Relaxed structures from a DFT study of these cases:
- HfI4 adsorbed on a full inhibitor layer of acetic acid (bound by AcOH + OH* → C2H3O2* + H2O; 6.7 per nm²) on amorphous HfO2 with 6.7 OH per nm²
- HfI4 adsorbed on a full inhibitor layer of acetic acid (bound by AcOH + OH* → C2H3O2* + H2O; 6.7 per nm²), less one molecule per cell, on amorphous HfO2 with 6.7 OH per nm²
- the reaction [C2H3O2]* + HfI4 → I* + [C2H3O2]HfI3* at a full inhibitor layer of acetic acid (bound by AcOH + OH* → C2H3O2* + H2O; 6.7 per nm²), less one molecule per cell, on amorphous HfO2 with 6.7 OH per nm²
- the reaction O-H* + HfI4 → O-HfI3* + HI at a full inhibitor layer of acetic acid (bound by AcOH + OH* → C2H3O2* + H2O; 6.7 per nm²), less one molecule per cell, on amorphous HfO2 with 6.7 OH per nm²

They can include metastable forms and reference structures, such as a clean host or a free molecule. Learned potentials proposed many of the starting structures, and made any amorphous part.

A slab (C14H27Hf29I3O70), relaxed in r2SCAN+rVV10 with the first 49 atoms held:
143
Lattice="11.0452 0 0 -0.3012 10.8186 0 0 0 32.5" pbc="T T F"
H 3.936 6.808 6
O 4.147 7.473 6.655
H 0.503 1.544 7.021
H 2.618 3.776 7.005
O 1.034 0.885 7.479
O 1.971 3.436 7.627
H 6.892 8.544 7.691
O 1.544 9.102 7.869
O 9.528 8.735 8.066
Hf 3.057 7.979 8.209
H 4.377 10.627 8.22
O 2.018 6.307 8.3
O 4.565 9.685 8.312
O 6.901 8.257 8.61
Hf -0.088 9.996 8.559
O 10.165 4.413 8.75
Hf 2.333 1.742 8.914
O 4.261 1.958 8.916
Hf 1.026 4.792 8.981
H 6.879 6.044 8.958
O 9.872 0.572 9.287
O 6.962 5.309 9.578
O 7.571 2.533 9.751
Hf 8.725 8.243 9.782
O 1.72 0.124 9.932
Hf 5.617 9.168 10.042
O 1.548 3.061 10.13
Hf 8.717 4.309 10.109
O 3.958 7.954 10.117
Hf 5.618 2.347 10.356
O 9.403 6.454 10.389
O 10.53 9.066 10.431
O 5.564 0.263 10.567
Hf 8.797 1.012 10.78
O 7.66 9.826 10.836
O 0.983 5.385 10.872
O 5.046 4.194 10.951
O 6.887 7.56 10.973
O 9.74 2.813 11.216
Hf 6.206 5.764 11.69
O 1.466 8.172 11.661
Hf 0.733 10.249 11.7
Hf -0.152 6.857 11.828
Hf 0.517 3.438 11.92
O 7.726 4.499 11.956
O 4.279 2.079 12.061
O 6.846 1.814 12.203
Hf 3.387 7.977 12.179
O 5.192 9.052 12.168
O 9.996 0.17 12.191
O 1.015 1.505 12.325
O 4.154 6.113 12.348
O 10.319 5.042 12.62
O 2.802 10.145 12.569
Hf 5.208 0.304 12.66
Hf 4.025 3.975 12.669
O 9.386 8.092 12.764
Hf 7.375 8.686 12.797
O 2.14 3.923 13.302
O 6.771 6.826 13.46
O 6.648 10.469 13.541
O 5.663 4.2 13.641
Hf 7.391 3.159 13.657
O 0.411 9.881 13.68
Hf 10.706 1.046 13.914
O 0.412 6.907 13.95
O 8.776 1.694 14.176
O 10.95 3.099 14.221
O 3.036 8.078 14.281
O 4.263 0.454 14.513
Hf 10.28 5.106 14.584
Hf 2.206 10.127 14.636
O 8.292 4.603 14.824
Hf 10.052 8.597 14.838
O 7.963 8.81 14.83
O 1.537 1.135 15.013
Hf 7.941 0.149 15.234
O 6.533 1.912 15.225
Hf 1.795 3.125 15.225
O 9.649 10.577 15.286
Hf 7.292 6.51 15.414
O 9.387 6.715 15.381
Hf 1.799 7.006 15.454
O 1.049 5.026 15.633
O 3.791 3.138 15.733
O 5.675 8.141 15.737
O 1.024 8.774 15.804
Hf 4.903 1.451 16.152
O 5.873 5.351 16.25
O 5.802 10.285 16.321
C 5.595 9.016 16.605
O 3.002 10.768 16.802
O 9.622 8.599 17.076
O 1.206 2.772 17.23
O 3.24 6.41 17.17
O 8.352 0.707 17.26
O 7.832 7.266 17.362
Hf 4.709 4.484 17.494
H 0.76 0.239 17.576
O 1.157 6.922 17.578
C 8.898 7.85 17.769
C 2.82 0.054 18.003
O 5.022 2.479 17.996
C 2.301 6.723 18.043
C 5.305 8.692 18.022
H 0.942 9.457 18.041
H 5.115 7.634 18.143
C 1.525 3.56 18.183
O 2.638 4.133 18.228
C 1.107 10.514 18.267
C 7.992 0.519 18.448
H 4.467 9.28 18.388
H 6.15 8.989 18.642
O 6.607 4.51 18.747
O 6.774 0.609 18.791
H 10.568 3.906 18.802
O 3.557 0.451 18.93
H 9.492 10.38 18.979
O 4.864 5.694 19.229
C 9.291 7.597 19.195
C 0.507 3.775 19.255
H 9.424 6.521 19.326
H 0.863 10.74 19.302
H 10.215 8.113 19.439
C 9.027 0.167 19.459
C 6.072 5.348 19.517
C 2.515 6.954 19.496
H 3.352 7.627 19.68
H 9.481 1.098 19.808
Hf 5.231 1.49 19.855
H 0.47 2.877 19.876
H 0.767 4.615 19.893
H 1.598 7.375 19.902
H 8.494 7.907 19.871
H 2.762 6.023 20.002
H 8.283 10.498 20.325
C 6.692 5.933 20.727
H 6.53 7.013 20.727
H 7.741 5.675 20.811
I 3.443 3.016 21.338
I 4.793 9.954 21.435
I 7.288 2.493 21.487
H 6.157 5.53 21.59

A slab (C14H28Hf29I4O70), relaxed in r2SCAN+rVV10 with the first 49 atoms held:
145
Lattice="11.0452 0 0 -0.3012 10.8186 0 0 0 32.5" pbc="T T F"
H 3.936 6.808 6
O 4.147 7.473 6.655
H 0.503 1.544 7.021
H 2.618 3.776 7.005
O 1.034 0.885 7.479
O 1.971 3.436 7.627
H 6.892 8.544 7.691
O 1.544 9.102 7.869
O 9.528 8.735 8.066
Hf 3.057 7.979 8.209
H 4.377 10.627 8.22
O 2.018 6.307 8.3
O 4.565 9.685 8.312
O 6.901 8.257 8.61
Hf -0.088 9.996 8.559
O 10.165 4.413 8.75
Hf 2.333 1.742 8.914
O 4.261 1.958 8.916
Hf 1.026 4.792 8.981
H 6.879 6.044 8.958
O 9.872 0.572 9.287
O 6.962 5.309 9.578
O 7.571 2.533 9.751
Hf 8.725 8.243 9.782
O 1.72 0.124 9.932
Hf 5.617 9.168 10.042
O 1.548 3.061 10.13
Hf 8.717 4.309 10.109
O 3.958 7.954 10.117
Hf 5.618 2.347 10.356
O 9.403 6.454 10.389
O 10.53 9.066 10.431
O 5.564 0.263 10.567
Hf 8.797 1.012 10.78
O 7.66 9.826 10.836
O 0.983 5.385 10.872
O 5.046 4.194 10.951
O 6.887 7.56 10.973
O 9.74 2.813 11.216
Hf 6.206 5.764 11.69
O 1.466 8.172 11.661
Hf 0.733 10.249 11.7
Hf -0.152 6.857 11.828
Hf 0.517 3.438 11.92
O 7.726 4.499 11.956
O 4.279 2.079 12.061
O 6.846 1.814 12.203
Hf 3.387 7.977 12.179
O 5.192 9.052 12.168
O 9.969 0.2 12.23
O 1.001 1.503 12.326
O 4.161 6.101 12.337
O 10.27 5.007 12.531
Hf 3.973 3.996 12.64
O 2.782 10.155 12.597
Hf 5.216 0.324 12.739
O 9.398 8.101 12.767
Hf 7.405 8.672 12.751
O 2.127 3.914 13.357
O 6.764 6.817 13.435
O 6.735 10.442 13.47
Hf 7.34 3.082 13.652
O 5.566 4.161 13.725
O 0.377 9.91 13.694
O 0.423 6.81 13.871
Hf 10.743 1.078 13.96
O 8.769 1.742 14.245
O -0.077 3.121 14.221
O 3.009 8.013 14.245
Hf 10.164 5.07 14.495
O 4.306 0.15 14.647
Hf 2.159 10.05 14.69
O 6.27 1.673 14.847
O 8.188 4.615 14.813
Hf 10.101 8.6 14.843
O 7.931 8.752 14.848
O 1.569 1.207 15.034
H 5.624 4.892 15.069
Hf 7.907 0.12 15.19
O 9.394 6.732 15.317
O 9.605 10.577 15.327
Hf 1.789 3.298 15.352
Hf 7.382 6.626 15.359
Hf 1.849 6.783 15.392
O 0.682 5.066 15.738
O 0.975 8.626 15.733
O 3.13 5.105 15.773
O 5.657 7.984 15.856
O 5.838 5.292 15.981
Hf 4.957 1.137 16.294
O 3.721 2.714 16.259
O 5.939 10.104 16.438
C 5.727 8.844 16.741
O 2.851 10.678 16.885
O 7.823 1.364 16.969
O 9.617 8.566 17.092
O 6.18 2.818 17.161
O 0.761 3.007 17.238
Hf 4.433 4.481 17.188
C 7.416 2.514 17.293
H 9.372 3.243 17.445
O 7.893 7.157 17.358
H 0.038 10.739 17.449
O 1.944 7.088 17.521
H 8.1 4.484 17.813
C 8.867 7.864 17.803
H 0.885 9.259 17.819
C 2.361 0.215 17.859
C 8.398 3.443 17.888
H 10.818 5.381 18.035
C 0.804 10.302 18.102
C 1.093 3.758 18.199
C 5.585 8.492 18.174
O 3.759 6.103 18.33
H 5.641 7.421 18.313
C 2.783 6.897 18.443
H 4.632 8.88 18.536
O 2.678 1.193 18.569
O 2.309 3.785 18.6
O 6.094 5.094 18.714
C 0.131 4.713 18.823
H 6.344 9.002 18.762
H 8.469 3.174 18.95
H 0.479 10.457 19.128
H 10.334 4.178 19.246
C 9.082 7.863 19.288
I 5.523 0.719 19.434
O 4.595 3.684 19.359
H 10.147 7.781 19.508
H 2.539 8.739 19.479
C 5.666 4.375 19.636
H 0.626 5.268 19.616
C 2.631 7.676 19.709
H 8.752 8.824 19.692
H 8.519 7.064 19.765
H 1.706 7.375 20.204
Hf 3.035 2.428 20.277
H 3.459 7.498 20.387
I 0.292 1.818 20.83
C 6.302 4.274 20.967
H 7.262 4.782 20.97
H 6.409 3.224 21.249
H 5.63 4.729 21.702
I 2.674 4.737 21.889
I 3.689 1.07 22.593

A slab (C14H28Hf29I4O70), relaxed in r2SCAN+rVV10 with the first 49 atoms held:
145
Lattice="11.0452 0 0 -0.3012 10.8186 0 0 0 32.5" pbc="T T F"
H 3.936 6.808 6
O 4.147 7.473 6.655
H 0.503 1.544 7.021
H 2.618 3.776 7.005
O 1.034 0.885 7.479
O 1.971 3.436 7.627
H 6.892 8.544 7.691
O 1.544 9.102 7.869
O 9.528 8.735 8.066
Hf 3.057 7.979 8.209
H 4.377 10.627 8.22
O 2.018 6.307 8.3
O 4.565 9.685 8.312
O 6.901 8.257 8.61
Hf -0.088 9.996 8.559
O 10.165 4.413 8.75
Hf 2.333 1.742 8.914
O 4.261 1.958 8.916
Hf 1.026 4.792 8.981
H 6.879 6.044 8.958
O 9.872 0.572 9.287
O 6.962 5.309 9.578
O 7.571 2.533 9.751
Hf 8.725 8.243 9.782
O 1.72 0.124 9.932
Hf 5.617 9.168 10.042
O 1.548 3.061 10.13
Hf 8.717 4.309 10.109
O 3.958 7.954 10.117
Hf 5.618 2.347 10.356
O 9.403 6.454 10.389
O 10.53 9.066 10.431
O 5.564 0.263 10.567
Hf 8.797 1.012 10.78
O 7.66 9.826 10.836
O 0.983 5.385 10.872
O 5.046 4.194 10.951
O 6.887 7.56 10.973
O 9.74 2.813 11.216
Hf 6.206 5.764 11.69
O 1.466 8.172 11.661
Hf 0.733 10.249 11.7
Hf -0.152 6.857 11.828
Hf 0.517 3.438 11.92
O 7.726 4.499 11.956
O 4.279 2.079 12.061
O 6.846 1.814 12.203
Hf 3.387 7.977 12.179
O 5.192 9.052 12.168
O 9.973 0.201 12.229
O 1.003 1.505 12.332
O 4.163 6.1 12.339
O 10.273 5.006 12.535
Hf 3.971 3.994 12.643
O 2.78 10.151 12.593
Hf 5.22 0.326 12.735
Hf 7.407 8.671 12.749
O 9.398 8.095 12.769
O 2.127 3.912 13.366
O 6.768 6.816 13.432
O 6.738 10.44 13.467
Hf 7.343 3.087 13.65
O 5.563 4.158 13.733
O 0.378 9.907 13.695
O 0.417 6.812 13.876
Hf 10.746 1.079 13.966
O 8.768 1.743 14.243
O -0.08 3.122 14.238
O 3.006 8.013 14.243
Hf 10.164 5.075 14.501
O 4.298 0.169 14.63
Hf 2.16 10.043 14.686
O 6.266 1.67 14.838
O 8.188 4.623 14.806
O 7.935 8.751 14.843
Hf 10.104 8.598 14.853
O 1.568 1.201 15.049
H 5.632 4.911 15.062
Hf 7.91 0.118 15.186
O 9.605 10.577 15.324
Hf 1.782 3.297 15.37
Hf 7.386 6.646 15.358
O 9.398 6.732 15.353
Hf 1.853 6.78 15.394
O 0.681 5.071 15.745
O 0.973 8.619 15.742
O 3.131 5.096 15.784
O 5.63 8.011 15.785
O 5.845 5.313 15.975
Hf 4.957 1.132 16.28
O 3.713 2.705 16.279
O 5.927 10.111 16.433
C 5.645 8.853 16.688
O 2.899 10.574 16.851
O 7.821 1.363 16.957
O 6.179 2.82 17.133
O 9.594 8.602 17.098
Hf 4.463 4.464 17.176
C 7.415 2.515 17.271
O 0.802 3.024 17.269
O 7.817 7.253 17.35
H 9.361 3.273 17.377
O 1.956 7.073 17.519
H 0.099 10.559 17.695
H 8.082 4.485 17.81
C 8.782 7.969 17.806
C 2.446 0.086 17.861
C 8.398 3.448 17.855
H 1.028 9.092 17.905
H -0.016 5.496 18.038
C 5.358 8.485 18.095
H 5.386 7.411 18.216
C 0.953 10.123 18.227
C 1.077 3.72 18.288
O 3.676 5.976 18.382
H 4.378 8.883 18.368
O 2.756 1.106 18.509
C 2.67 6.732 18.501
O 6.054 5.069 18.698
O 2.247 3.664 18.802
C 0.137 4.75 18.824
H 6.066 8.967 18.764
H 8.51 3.149 18.905
H 10.228 4.305 19.072
C 8.906 8.067 19.298
H 0.761 10.243 19.293
O 4.588 3.623 19.35
I 5.662 0.75 19.496
C 5.647 4.325 19.618
H 9.945 7.918 19.593
H 8.636 9.081 19.608
H 0.554 5.201 19.72
H 8.255 7.352 19.796
C 2.366 7.271 19.854
H 1.373 7.709 19.897
H 3.094 8.054 20.098
Hf 3.026 2.254 20.272
H 2.492 6.485 20.602
I 0.155 1.878 20.676
H 7.383 4.539 20.798
C 6.34 4.255 20.925
H 6.252 3.267 21.372
H 5.859 4.964 21.604
I 3.12 0.112 22.086
I 3.013 4.132 22.327
